Relaxed surfaces of CuNa15Si16N16O16 (P1)

Miller indices refer to the conventional cell with roughly a = 10.7 Å, b = 10.1 Å, c = 9.7 Å, alpha = 61.2°, beta = 90.0°, gamma = 58.0°. A slab's termination, or an adsorbate's site, needn't be the most stable one. Unless it was free, the lattice is the bulk crystal's, which may come from another functional.

A (010) slab (2 Cu, 32 N, 30 Na, 32 O and 32 Si atoms), relaxed in r2SCAN with the first 40 atoms held:
128
Lattice="9.6406 0 0 0.0014 10.6818 0 0 0 27.8495" pbc="T T F"
O 4.99 2.71 12.338
O 2.579 5.371 12.344
O 7.37 5.387 12.349
O 7.293 0.036 12.376
O 2.658 0.063 12.369
O 0.161 2.758 12.35
O 4.969 7.986 12.364
O 0.158 8.074 12.362
Na 2.512 3.002 12.718
Na 7.339 3.008 12.718
Na 0.097 5.013 12.699
Na 4.927 5.048 12.708
Na 2.566 8.382 12.735
Na 7.283 8.367 12.73
Na 4.942 10.38 12.715
Cu 0.097 9.743 13.296
Na 2.534 0.346 14.586
Na 7.315 0.351 14.585
Na 0.108 2.356 14.554
Na 4.924 2.366 14.585
Na 2.537 5.596 14.606
Na 7.303 5.602 14.61
Na 4.923 7.638 14.613
Na 0.098 7.476 14.674
O 0.152 0.008 14.934
O 0.148 5.229 14.949
O 2.567 2.675 14.969
O 7.383 2.676 14.96
O 4.966 5.285 14.978
O 2.575 7.951 14.97
O 7.381 7.953 14.963
O 4.982 10.671 14.978
Si 2.333 3.111 16.496
Si 7.153 3.109 16.489
Si 9.556 4.83 16.49
Si 4.746 4.855 16.514
Si 2.342 8.428 16.485
Si 7.144 8.431 16.478
Si 4.744 10.188 16.49
Si 9.556 10.174 16.467
Na 2.488 0.307 7.5
Na 7.322 0.301 7.505
Na 0.086 2.411 7.503
Na 4.906 2.409 7.49
Na 2.494 5.664 7.482
Na 7.32 5.664 7.496
Na 0.087 7.802 7.489
Na 4.909 7.794 7.487
O 0.137 0.046 7.829
O 4.955 0.025 7.799
O 2.548 2.686 7.804
O 7.382 2.679 7.814
O 0.149 5.419 7.827
O 4.96 5.398 7.79
O 2.552 8.043 7.807
O 7.372 8.042 7.819
Si 2.326 3.156 9.327
Si 7.156 3.151 9.335
Si 4.739 4.923 9.31
Si 9.564 4.926 9.341
Si 2.334 8.507 9.332
Si 7.151 8.509 9.342
Si 4.736 10.266 9.331
Si 9.566 10.276 9.361
N 0.623 3.357 9.68
N 5.446 3.358 9.663
N 3.031 4.731 9.662
N 7.858 4.725 9.678
N 0.63 8.701 9.684
N 5.447 8.701 9.693
N 3.033 10.07 9.687
N 7.861 10.068 9.7
N 0.639 0.687 10.512
N 5.449 0.694 10.468
N 3.036 2.064 10.49
N 7.861 2.056 10.506
N 0.622 6.032 10.519
N 5.45 6.021 10.471
N 3.036 7.4 10.49
N 7.859 7.404 10.502
Si 7.146 0.494 10.847
Si 4.74 2.25 10.819
Si 2.336 5.834 10.826
Si 7.148 5.834 10.823
Si 4.741 7.576 10.827
Si 9.559 7.602 10.817
Si 2.333 0.495 10.859
Si 9.568 2.24 10.852
N 5.445 3.282 16.839
N 7.855 4.665 16.843
N 0.629 8.623 16.804
N 5.445 8.623 16.825
N 3.037 9.996 16.82
N 7.854 10.01 16.792
N 0.63 3.281 16.857
N 3.04 4.666 16.854
N 0.619 0.607 17.606
N 3.028 1.979 17.641
N 7.844 1.988 17.65
N 0.634 5.966 17.617
N 3.048 7.342 17.646
N 7.86 7.345 17.638
N 5.44 0.611 17.663
N 5.46 5.957 17.67
Si 2.32 0.406 17.957
Si 7.154 0.408 17.986
Si 4.728 2.168 17.958
Si 9.549 2.169 17.993
Si 2.329 5.799 17.959
Si 7.166 5.773 18.022
Si 4.758 7.526 18.017
Si 9.558 7.53 17.985
O 0.13 2.578 19.534
O 4.954 2.637 19.516
O 2.538 5.402 19.528
O 7.544 5.369 19.518
O 0.183 7.991 19.499
O 4.957 8.076 19.506
O 7.377 10.579 19.491
O 2.527 10.669 19.507
Cu 3.977 4.233 19.643
Na 7.262 3.101 19.822
Na 0.156 4.985 19.832
Na 0.028 10.298 19.786
Na 4.963 10.326 19.828
Na 7.298 8.095 19.898
Na 2.541 8.204 19.87
Na 2.293 2.22 20.126
